Relaxed structures from a DFT study of the aqueous equilibrium [Fe(CN)5(H2O)]³⁻ + CN⁻ ⇌ [Fe(CN)6]⁴⁻ + H2O; ligand, in any protonation state: cyanide

They can include metastable forms and fragments. Learned potentials proposed many of the starting structures.

A dissolved species (6 C, 1 Fe and 6 N atoms, charge -4, quintet), relaxed in B3LYP-D4 in a continuum of water:
13
pbc="F F F"
Fe 0 0 0
C 0.621 -0.242 -2.186
N 0.947 -0.391 -3.304
C 0.619 -2.159 0.434
N 0.943 -3.268 0.642
C -2.102 -0.704 -0.518
N -3.187 -1.064 -0.788
C 2.102 0.704 0.518
N 3.187 1.066 0.786
C -0.619 2.158 -0.434
N -0.942 3.267 -0.642
C -0.621 0.241 2.187
N -0.946 0.39 3.305

A dissolved species (6 C, 1 Fe and 6 N atoms, charge -4, quintet), relaxed in B3LYP-D4 in a continuum of water:
13
pbc="F F F"
Fe -0.018 0.005 0.013
C 1.757 -0.462 -1.34
N 2.675 -0.699 -2.032
C 1.067 1.852 0.79
N 1.646 2.8 1.174
C 0.922 -1.248 1.665
N 1.421 -1.901 2.505
C -0.956 1.248 -1.646
N -1.427 1.884 -2.515
C -2.637 0.703 2.023
N -1.725 0.463 1.324
C -1.092 -1.845 -0.774
N -1.634 -2.802 -1.188

A dissolved species (6 C, 1 Fe and 6 N atoms, charge -4, quintet), relaxed in B3LYP-D4 in a continuum of water:
13
pbc="F F F"
Fe 0 0 0
C -2.916 -1.141 1.242
N -1.898 -0.748 0.81
C 2.916 1.14 -1.242
N 1.898 0.748 -0.81
C -1.132 1.134 -1.609
N -1.714 1.719 -2.445
C -0.127 1.815 1.37
N -0.189 2.752 2.076
C 0.127 -1.814 -1.37
N 0.188 -2.751 -2.076
C 1.133 -1.134 1.609
N 1.713 -1.721 2.444

A dissolved species (6 C, 1 Fe and 6 N atoms, charge -4, quintet), relaxed in B3LYP-D4 in a continuum of water:
13
pbc="F F F"
Fe -0.005 0 0.003
C -2.848 0.256 1.83
N -1.86 0.149 1.204
C 0.548 -3.053 1.369
N 0.336 -1.993 0.912
C -1.177 -0.978 -1.676
N -1.768 -1.47 -2.564
C 1.904 -0.189 -1.214
N 2.891 -0.295 -1.84
C -0.381 2.041 -0.905
N -0.581 3.102 -1.367
C 1.16 0.958 1.696
N 1.78 1.47 2.552

A dissolved species (6 C, 1 Fe and 6 N atoms, charge -4, quintet), relaxed in B3LYP-D4 in a continuum of water:
13
pbc="F F F"
Fe 0.001 0 -0.013
C 1.828 2.059 -1.993
N 1.194 1.342 -1.314
C -1.599 -1.328 -2.688
N -1.035 -0.861 -1.771
C 1.609 -1.582 -0.22
N 2.442 -2.407 -0.298
C -1.603 1.597 0.111
N -2.437 2.419 0.196
C 1.05 0.872 1.804
N 1.571 1.294 2.767
C -1.209 -1.36 1.339
N -1.811 -2.045 2.079

A dissolved species (6 C, 1 Fe and 6 N atoms, charge -4, quintet), relaxed in B3LYP-D4 in a continuum of water:
13
pbc="F F F"
Fe 0.008 -0.024 0.012
C 2.224 -1.671 1.943
N 1.46 -1.084 1.274
C 1.877 2.82 0.29
N 1.247 1.834 0.205
C -1.15 0.608 1.853
N -1.771 0.931 2.797
C 1.197 -0.582 -1.834
N 1.783 -0.878 -2.808
C -1.478 1.111 -1.3
N -2.252 1.679 -1.975
C -1.242 -1.889 -0.178
N -1.903 -2.855 -0.278

A dissolved species (6 C, 1 Fe and 6 N atoms, charge -4, singlet), relaxed in B3LYP-D4 in a continuum of water:
13
pbc="F F F"
Fe 0 0 0
C -0.017 1.463 -1.284
N -0.027 2.348 -2.061
C 0.618 1.222 1.383
N 0.993 1.963 2.219
C -1.846 0.396 0.473
N -2.963 0.638 0.758
C 0.016 -1.463 1.284
N 0.027 -2.348 2.061
C 1.845 -0.397 -0.473
N 2.963 -0.638 -0.758
C -0.617 -1.222 -1.383
N -0.993 -1.963 -2.219

A dissolved species (6 C, 1 Fe and 6 N atoms, charge -4, singlet), relaxed in B3LYP-D4 in a continuum of water:
13
pbc="F F F"
Fe 0.001 -0.019 0.013
C -0.749 3.015 0.581
N -0.472 1.896 0.367
C 0.448 0.707 -3.049
N 0.282 0.443 -1.919
C 1.884 0.38 0.379
N 3.016 0.616 0.601
C -0.272 -0.44 1.872
N -0.44 -0.694 3.01
C -1.881 -0.416 -0.356
N -3.012 -0.657 -0.574
C 0.459 -1.854 -0.35
N 0.737 -2.977 -0.574

A dissolved species (6 C, 1 Fe and 6 N atoms, charge -4, singlet), relaxed in B3LYP-D4 in a continuum of water:
13
pbc="F F F"
Fe 0 0 0
C -0.479 -0.934 2.972
N -0.3 -0.587 1.866
C 0.479 0.934 -2.972
N 0.3 0.587 -1.867
C -1.208 -1.409 -0.637
N -1.934 -2.252 -1.022
C 1.208 1.409 0.637
N 1.934 2.252 1.022
C 1.518 -1.234 -0.143
N 2.43 -1.975 -0.226
C -1.518 1.234 0.143
N -2.43 1.974 0.227

A dissolved species with 12 outer waters (6 C, 1 Fe, 24 H, 6 N and 12 O atoms, charge -4, singlet), relaxed in B3LYP-D4 in a continuum of water:
49
pbc="F F F"
Fe -0.014 -0.051 -0.763
C 0.021 1.486 -1.93
N 0.042 2.423 -2.642
C 0.864 0.96 0.625
N 1.426 1.539 1.481
C -1.737 0.482 -0.073
N -2.779 0.776 0.386
C -0.055 -1.566 0.424
N -0.08 -2.458 1.193
C 1.716 -0.602 -1.41
N 2.786 -0.935 -1.769
C -0.882 -1.089 -2.154
N -1.405 -1.717 -2.998
O 2.594 3.18 3.406
H 3.346 2.67 3.742
H 2.183 2.593 2.723
O -1.819 -2.622 3.381
H -1.26 -2.621 4.173
H -1.18 -2.626 2.625
O 4.886 -1.756 -3.439
H 4.15 -1.464 -2.846
H 5.676 -1.703 -2.882
O 0.692 3.024 -5.335
H 0.924 3.965 -5.331
H 0.468 2.825 -4.395
O -3.098 -0.164 3.14
H -2.641 -1.035 3.217
H -2.932 0.137 2.221
O -5.816 -0.219 3.169
H -4.826 -0.237 3.237
H -6.106 0.359 3.89
O -0.435 5.21 -2.681
H -0.275 4.237 -2.678
H -0.749 5.399 -3.577
O 2.076 -2.622 3.135
H 2.584 -1.805 2.922
H 1.342 -2.62 2.485
O 4.867 -1.072 0.176
H 4.167 -1.054 -0.518
H 5.114 -2.007 0.248
O -2.632 -3.235 -4.945
H -2.205 -2.693 -4.229
H -3.393 -3.654 -4.517
O -5.572 1.161 0.69
H -5.751 0.708 1.542
H -4.599 1.052 0.567
O 3.502 -0.309 2.481
H 2.817 0.314 2.161
H 4.001 -0.565 1.67

A dissolved species with 12 outer waters (6 C, 1 Fe, 24 H, 6 N and 12 O atoms, charge -4, singlet), relaxed in B3LYP-D4 in a continuum of water:
49
pbc="F F F"
Fe -0.191 0.519 0.387
C 0.464 2.007 -0.649
N 0.867 2.917 -1.276
C -0.256 1.642 1.958
N -0.351 2.342 2.899
C -2.009 1.045 -0.004
N -3.114 1.4 -0.195
C -0.844 -0.981 1.428
N -1.235 -1.897 2.051
C 1.622 -0.01 0.785
N 2.721 -0.374 0.998
C -0.136 -0.607 -1.174
N -0.072 -1.317 -2.111
O 1.902 -3.335 -1.933
H 1.578 -4.129 -2.384
H 1.184 -2.663 -2.029
O 4.365 -2.314 -2.65
H 4.967 -3.071 -2.702
H 3.486 -2.708 -2.433
O -3.223 3.176 2.294
H -2.312 2.981 2.586
H -3.304 2.644 1.479
O -4.531 -4.8 2.135
H -4.517 -4.413 1.247
H -3.648 -4.572 2.518
O 5.133 -0.668 -0.488
H 4.319 -0.562 0.054
H 4.859 -1.246 -1.234
O -0.414 -2.426 -4.665
H 0.482 -2.509 -5.024
H -0.285 -2.029 -3.77
O 2.708 -3.318 0.779
H 2.738 -2.351 0.929
H 2.404 -3.397 -0.15
O 2.806 4.958 -0.959
H 2.126 4.251 -1.062
H 2.36 5.647 -0.444
O -0.679 4.033 5.079
H -1.59 4.353 5.011
H -0.567 3.43 4.3
O -2.105 -4.168 3.277
H -1.443 -4.85 3.086
H -1.761 -3.341 2.831
O 0.358 4.446 -3.598
H 0.543 3.916 -2.787
H 0.986 5.182 -3.549
O -5.709 2.311 -0.586
H -4.783 1.99 -0.439
H -5.9 2.865 0.185
